Relaxed surfaces of ZnMnO3 (R-3)

Miller indices refer to the conventional cell with roughly a = 5.0 Å, c = 13.8 Å. A slab's termination, or an adsorbate's site, needn't be the most stable one. Unless it was free, the lattice is the bulk crystal's, which may come from another functional.

A (0001) slab with H2O added as an adsorbate (2 H, 4 Mn, 13 O and 4 Zn atoms, net moment 12 μB), relaxed in r2SCAN with the first 11 atoms held:
23
Lattice="4.9479 0 0 -2.4739 4.285 0 0 0 22.5569" pbc="T T F"
Zn 0 0 6.42
O 1.855 0.024 6.653
O 3.999 1.594 6.653
O 1.568 2.667 6.653
Mn 0 2.857 7.642
Mn 2.474 1.428 7.76
O 0.854 1.572 8.768
O -1.539 2.759 8.768
O 0.685 4.239 8.768
Zn 0 0 9.637
Zn 0 2.857 10.42
O 1.545 0.108 11.279
O 4.095 1.277 11.28
O 1.797 2.909 11.282
Mn 2.482 1.445 12.285
Mn 0.019 0.01 12.402
O 0.968 1.284 13.372
O 3.115 2.85 13.371
O 3.399 0.208 13.462
Zn 0.014 2.875 13.852
H 3.863 1.151 14.983
O -0.591 1.752 15.593
H 0.186 1.233 15.832

A (0001) slab with NH3 added as an adsorbate (3 H, 4 Mn, 1 N, 12 O and 4 Zn atoms, net moment 12 μB), relaxed in r2SCAN with the first 11 atoms held:
24
Lattice="4.9479 0 0 -2.4739 4.285 0 0 0 22.5569" pbc="T T F"
Zn 0 0 6.42
O 1.855 0.024 6.653
O 3.999 1.594 6.653
O 1.568 2.667 6.653
Mn 0 2.857 7.642
Mn 2.474 1.428 7.76
O 0.854 1.572 8.768
O -1.539 2.759 8.768
O 0.685 4.239 8.768
Zn 0 0 9.637
Zn 0 2.857 10.42
O 1.535 0.101 11.281
O 4.094 1.275 11.281
O 1.795 2.895 11.279
Mn 2.483 1.417 12.286
Mn 2.474 4.267 12.401
O 3.387 0.169 13.378
O 0.951 1.241 13.449
O 3.098 2.811 13.381
Zn 0.009 2.829 13.856
H 1.535 0.294 15.096
N -0.556 3.811 15.666
H -1.31 3.408 16.207
H 0.152 4.188 16.282

A (0001) slab (4 Mn, 12 O and 4 Zn atoms, net moment 12 μB), relaxed in r2SCAN with the first 11 atoms held:
20
Lattice="4.9479 0 0 -2.4739 4.285 0 0 0 22.5569" pbc="T T F"
Zn 0 0 6.42
O 1.855 0.024 6.653
O 3.999 1.594 6.653
O 1.568 2.667 6.653
Mn 0 2.857 7.642
Mn 2.474 1.428 7.76
O 0.854 1.572 8.768
O -1.539 2.759 8.768
O 0.685 4.239 8.768
Zn 0 0 9.637
Zn 0 2.857 10.42
O 1.54 0.097 11.294
O 4.095 1.285 11.293
O 1.788 2.904 11.293
Mn 2.474 1.429 12.302
Mn 0 0.001 12.418
O 3.38 0.191 13.408
O 0.948 1.264 13.408
O 3.093 2.833 13.408
Zn -0.001 2.858 13.641

A (0001) slab (4 Mn, 12 O and 4 Zn atoms, net moment 12 μB), relaxed in HSE06+D4 with the first 11 atoms held:
20
Lattice="4.9479 0 0 -2.4739 4.285 0 0 0 22.5569" pbc="T T F"
Zn 0 0 6.42
O 1.855 0.024 6.653
O 3.999 1.594 6.653
O 1.568 2.667 6.653
Mn 0 2.857 7.642
Mn 2.474 1.428 7.76
O 0.854 1.572 8.768
O -1.539 2.759 8.768
O 0.685 4.239 8.768
Zn 0 0 9.637
Zn 0 2.857 10.42
O 1.536 0.101 11.287
O 4.092 1.28 11.287
O 1.794 2.904 11.287
Mn 2.474 1.428 12.281
Mn 0 0 12.394
O 3.381 0.193 13.37
O 0.95 1.261 13.37
O 3.091 2.831 13.37
Zn 0 2.857 13.619

A (0001) slab with H2O added as an adsorbate (2 H, 4 Mn, 13 O and 4 Zn atoms, net moment 12 μB), relaxed in HSE06+D4 with the first 11 atoms held:
23
Lattice="4.9479 0 0 -2.4739 4.285 0 0 0 22.5569" pbc="T T F"
Zn 0 0 6.42
O 1.855 0.024 6.653
O 3.999 1.594 6.653
O 1.568 2.667 6.653
Mn 0 2.857 7.642
Mn 2.474 1.428 7.76
O 0.854 1.572 8.768
O -1.539 2.759 8.768
O 0.685 4.239 8.768
Zn 0 0 9.637
Zn 0 2.857 10.42
O 1.543 0.113 11.277
O 4.093 1.274 11.276
O 1.802 2.91 11.28
Mn 2.481 1.446 12.267
Mn 0.02 0.012 12.381
O 0.971 1.282 13.338
O 3.112 2.851 13.335
O 3.401 0.215 13.426
Zn 0.016 2.877 13.817
H 3.857 1.157 14.945
O -0.604 1.755 15.559
H 0.162 1.237 15.82

A (0001) slab with NH3 added as an adsorbate (3 H, 4 Mn, 1 N, 12 O and 4 Zn atoms, net moment 12 μB), relaxed in HSE06+D4 with the first 11 atoms held:
24
Lattice="4.9479 0 0 -2.4739 4.285 0 0 0 22.5569" pbc="T T F"
Zn 0 0 6.42
O 1.855 0.024 6.653
O 3.999 1.594 6.653
O 1.568 2.667 6.653
Mn 0 2.857 7.642
Mn 2.474 1.428 7.76
O 0.854 1.572 8.768
O -1.539 2.759 8.768
O 0.685 4.239 8.768
Zn 0 0 9.637
Zn 0 2.857 10.42
O 1.532 0.104 11.278
O 4.092 1.271 11.281
O 1.8 2.893 11.278
Mn 2.484 1.415 12.27
Mn 2.474 4.266 12.381
O 3.389 0.171 13.344
O 3.094 2.809 13.347
O 0.956 1.234 13.417
Zn 0.01 2.826 13.82
H 1.52 0.291 15.048
N -0.567 3.816 15.626
H -1.314 3.41 16.17
H 0.141 4.2 16.234
